Relaxed structures: Fm-3m ThGe(100) on P6/mmm NbB2(10-11)

6 cells of ThGe(100) on 8 of NbB2(10-11), with [011] along [10-1-2]; the film is strained by −0.6% and −3.8% in the plane and +0.5% along its normal. The learned potential PET-MAD placed the film on the substrate, for up to three pairs of terminations. DFT then relaxed up to 6 Å on each side of the interface, with the rest of the substrate held and the rest of the film rigid, and the same atoms of each slab alone.

The interface (96 B, 24 Ge, 48 Nb and 24 Th atoms), relaxed in r2SCAN+rVV10:
192
Lattice="0 8.5368 0 -12.393 0 0 0 0 35.84" pbc="T T F"
B -12.391 1.913 6.659
B -9.293 1.913 6.659
B -6.195 1.913 6.659
B -3.097 1.913 6.659
B -10.842 6.182 6.659
B -7.744 6.182 6.659
B -4.646 6.182 6.659
B -1.548 6.182 6.659
Nb -10.842 0.122 7.048
Nb -7.744 0.122 7.048
Nb -4.645 0.122 7.048
Nb -1.547 0.122 7.048
Nb -12.391 4.39 7.048
Nb -9.293 4.39 7.048
Nb -6.195 4.39 7.048
Nb -3.096 4.39 7.048
B -10.843 2.544 7.065
B -7.745 2.544 7.065
B -4.646 2.544 7.065
B -1.548 2.544 7.065
B -9.294 6.812 7.065
B -6.196 6.812 7.065
B -3.097 6.812 7.065
B 0.001 6.812 7.065
B -10.843 3.641 8.687
B -7.745 3.641 8.687
B -4.646 3.641 8.687
B -1.548 3.641 8.687
B -9.294 7.91 8.687
B -6.196 7.91 8.687
B -3.097 7.91 8.687
B 0.001 7.91 8.687
Nb -12.392 1.806 9.051
Nb -9.293 1.806 9.051
Nb -6.195 1.806 9.051
Nb -3.097 1.806 9.051
Nb -10.843 6.074 9.051
Nb -7.744 6.074 9.051
Nb -4.646 6.074 9.051
Nb -1.548 6.074 9.051
B -9.295 4.215 9.38
B -6.196 4.215 9.38
B -3.098 4.215 9.38
B 0 4.215 9.38
B -10.844 8.483 9.38
B -7.745 8.483 9.38
B -4.647 8.483 9.38
B -1.549 8.483 9.38
B -10.844 1.079 10.777
B -7.746 1.079 10.777
B -4.647 1.079 10.777
B -1.549 1.079 10.777
B -9.295 5.347 10.777
B -6.197 5.347 10.777
B -3.098 5.347 10.777
B 0 5.347 10.777
Nb -10.843 3.492 11.126
Nb -7.745 3.492 11.126
Nb -4.647 3.492 11.126
Nb -1.548 3.492 11.126
Nb -9.294 7.761 11.126
Nb -6.196 7.761 11.126
Nb -3.098 7.761 11.126
Nb 0.001 7.761 11.126
B -9.295 1.624 11.476
B -6.197 1.624 11.476
B -3.098 1.624 11.476
B 0 1.624 11.476
B -10.844 5.892 11.476
B -7.746 5.892 11.476
B -4.647 5.892 11.476
B -1.549 5.892 11.476
B -9.295 2.748 12.867
B -6.197 2.748 12.867
B -3.098 2.748 12.867
B 0 2.748 12.867
B -10.844 7.016 12.867
B -7.746 7.016 12.867
B -4.647 7.016 12.867
B -1.549 7.016 12.867
Nb -10.841 0.904 13.202
Nb -7.746 0.917 13.206
Nb -4.647 0.917 13.206
Nb -1.551 0.903 13.202
Nb -9.291 5.184 13.207
Nb -6.196 5.168 13.216
Nb -3.102 5.184 13.207
Nb 0 5.179 13.203
B -10.845 3.313 13.568
B -7.746 3.319 13.572
B -4.646 3.319 13.572
B -1.548 3.312 13.569
B -9.287 7.583 13.57
B -6.196 7.577 13.585
B -3.106 7.584 13.57
B 0 7.586 13.564
B -9.293 0.193 14.957
B -6.196 0.182 14.983
B -3.1 0.193 14.958
B 0 0.184 14.974
B -10.841 4.459 14.953
B -7.741 4.457 14.99
B -4.651 4.457 14.99
B -1.552 4.458 14.953
Nb -9.302 2.61 15.288
Nb -6.196 2.622 15.292
Nb -3.091 2.61 15.289
Nb 0 2.587 15.315
Nb -10.836 6.887 15.274
Nb -7.732 6.856 15.339
Nb -4.66 6.856 15.338
Nb -1.556 6.887 15.274
B 0 5.031 15.632
B -10.86 0.762 15.667
B -7.743 0.762 15.656
B -4.649 0.763 15.656
B -1.533 0.762 15.668
B -9.283 5.03 15.664
B -6.196 5.027 15.718
B -3.109 5.03 15.664
B -7.743 1.905 17.132
B -4.649 1.905 17.133
B 0 6.175 17.103
B -10.855 1.89 17.176
B -1.537 1.891 17.177
B -9.304 6.159 17.161
B -3.088 6.159 17.161
Nb -9.293 0.071 17.291
Nb -3.1 0.072 17.293
Nb -10.866 4.323 17.283
Nb -1.526 4.323 17.284
B -6.196 6.163 17.259
Nb -6.197 0.049 17.36
Nb 0.001 0.055 17.431
Nb -7.777 4.33 17.422
Nb -4.615 4.331 17.421
B -9.296 2.478 17.614
B -6.196 2.486 17.584
B -3.096 2.478 17.616
B -10.854 6.757 17.562
B -1.538 6.757 17.562
B 0.001 2.481 17.828
B -4.608 6.75 17.799
B -7.784 6.75 17.802
Ge -12.389 4.07 19.645
Ge -8.136 8.324 19.782
Ge -4.242 8.324 19.793
Th -10.369 1.879 20
Th -2.014 1.878 20.001
Th -10.227 6.223 20.016
Th -2.154 6.224 20.018
Th -6.189 2.015 20.125
Th -6.191 6.089 20.094
Ge -8.277 4.035 20.156
Ge -4.104 4.037 20.156
Ge -12.387 8.273 20.165
Ge -10.314 1.865 23.082
Ge -6.19 1.851 23.115
Ge -2.064 1.865 23.083
Th -12.386 3.988 23.057
Th -8.271 4.002 23.096
Th -4.108 4.002 23.095
Ge -10.336 6.13 23.082
Ge -6.189 6.148 23.122
Ge -2.042 6.13 23.083
Th -12.386 8.271 23.078
Th -8.254 8.261 23.059
Th -4.124 8.261 23.058
Th -10.319 1.867 26.11
Th -6.188 1.867 26.11
Th -2.057 1.867 26.11
Ge -12.387 4.003 26.132
Ge -8.257 4.003 26.132
Ge -4.126 4.003 26.132
Th -10.319 6.135 26.11
Th -6.188 6.135 26.11
Th -2.057 6.135 26.11
Ge -12.387 8.271 26.132
Ge -8.257 8.271 26.132
Ge -4.126 8.271 26.132
Th -12.382 4.001 29.073
Th -8.251 4.001 29.073
Th -4.12 4.001 29.073
Th -12.382 8.269 29.073
Th -8.251 8.269 29.073
Th -4.12 8.269 29.073
Ge -10.315 1.866 29.273
Ge -6.184 1.866 29.273
Ge -2.053 1.866 29.273
Ge -10.315 6.134 29.273
Ge -6.184 6.134 29.273
Ge -2.053 6.134 29.273

The strained slab of Fm-3m ThGe(100) alone (24 Ge and 24 Th atoms), relaxed in r2SCAN+rVV10:
48
Lattice="0 8.5368 0 -12.393 0 0 0 0 22.4" pbc="T T F"
Ge -12.375 3.889 6.575
Ge -8.244 3.889 6.575
Ge -4.113 3.889 6.575
Ge -12.375 8.157 6.575
Ge -8.244 8.157 6.575
Ge -4.113 8.157 6.575
Th -10.31 1.754 6.7
Th -6.179 1.755 6.7
Th -2.048 1.755 6.7
Th -10.31 6.023 6.7
Th -6.179 6.023 6.699
Th -2.048 6.023 6.7
Ge -10.311 1.755 9.665
Ge -6.18 1.755 9.665
Ge -2.049 1.755 9.665
Th -12.377 3.889 9.659
Th -8.246 3.889 9.659
Th -4.114 3.889 9.659
Ge -10.311 6.023 9.665
Ge -6.18 6.023 9.665
Ge -2.049 6.023 9.665
Th -12.377 8.158 9.659
Th -8.246 8.158 9.659
Th -4.114 8.158 9.659
Th -10.31 1.753 12.693
Th -6.179 1.753 12.693
Th -2.048 1.753 12.693
Ge -12.379 3.89 12.715
Ge -8.248 3.89 12.715
Ge -4.117 3.89 12.715
Th -10.31 6.022 12.693
Th -6.179 6.022 12.693
Th -2.048 6.022 12.693
Ge -12.379 8.158 12.715
Ge -8.248 8.158 12.715
Ge -4.117 8.158 12.715
Th -12.374 3.887 15.656
Th -8.243 3.887 15.656
Th -4.112 3.887 15.656
Th -12.374 8.156 15.656
Th -8.243 8.156 15.656
Th -4.112 8.156 15.656
Ge -10.306 1.752 15.856
Ge -6.175 1.752 15.856
Ge -2.044 1.752 15.856
Ge -10.306 6.021 15.856
Ge -6.175 6.021 15.856
Ge -2.044 6.021 15.856
